Relaxed structures from a DFT study of the gas-phase ligand exchange MoO2F2 + AlH3 → MoH(O)2F + AlH2F

They can include metastable forms and fragments. Learned potentials proposed many of the starting structures.

A free molecule (1 F, 1 H, 1 Mo and 2 O atoms, singlet), relaxed in ωB97X-D3(BJ):
5
pbc="F F F"
Mo 0.018 0.015 0.043
F -0.946 1.045 1.234
H -0.903 -0.33 -1.349
O 1.383 0.75 -0.55
O 0.448 -1.48 0.622

The products' complex (1 Al, 2 F, 3 H, 1 Mo and 2 O atoms, singlet), relaxed in ωB97X-D3(BJ):
9
pbc="F F F"
Mo 0.175 -0.943 0.696
F 0.484 1.274 -2.219
F 1.449 -2.289 0.618
O 1.05 0.653 0.527
O -0.811 -0.995 2.011
Al 0.056 1.515 -0.639
H -0.811 2.733 -0.188
H -0.927 -0.104 -0.368
H -0.666 -1.845 -0.438

An intermediate (1 Al, 2 F, 3 H, 1 Mo and 2 O atoms, singlet), relaxed in ωB97X-D3(BJ):
9
pbc="F F F"
Mo -0.507 0.832 0.318
F -0.995 1.128 2.065
F -1.726 2.148 -0.203
O 1.067 0.1 0.654
O -0.992 -0.518 -0.639
Al 0.735 -1.446 -0.381
H 0.428 1.826 -0.638
H 0.476 -2.671 0.569
H 1.514 -1.4 -1.745

The reactants' complex (1 Al, 2 F, 3 H, 1 Mo and 2 O atoms, singlet), relaxed in ωB97X-D3(BJ):
9
pbc="F F F"
Mo 0.556 -1.005 0.108
F -0.848 -2.169 0.44
F 1.309 -2.265 -1.013
O 0.773 0.458 -0.871
O 1.474 -0.835 1.461
Al -0.57 1.537 -0.281
H -1.81 1.549 -1.252
H -0.802 0.05 0.725
H -0.083 2.68 0.684

An intermediate (1 Al, 2 F, 3 H, 1 Mo and 2 O atoms, singlet), relaxed in ωB97X-D3(BJ):
9
pbc="F F F"
Mo 0.204 0.03 -1.252
F 0.592 1.693 -1.976
F 0.123 1.249 0.489
O 1.476 -0.96 -1.643
O -1.132 -0.533 -2.057
Al -0.27 -0.043 1.657
H -0.197 -1.019 0.195
H -1.784 0.015 2.074
H 0.988 -0.433 2.513
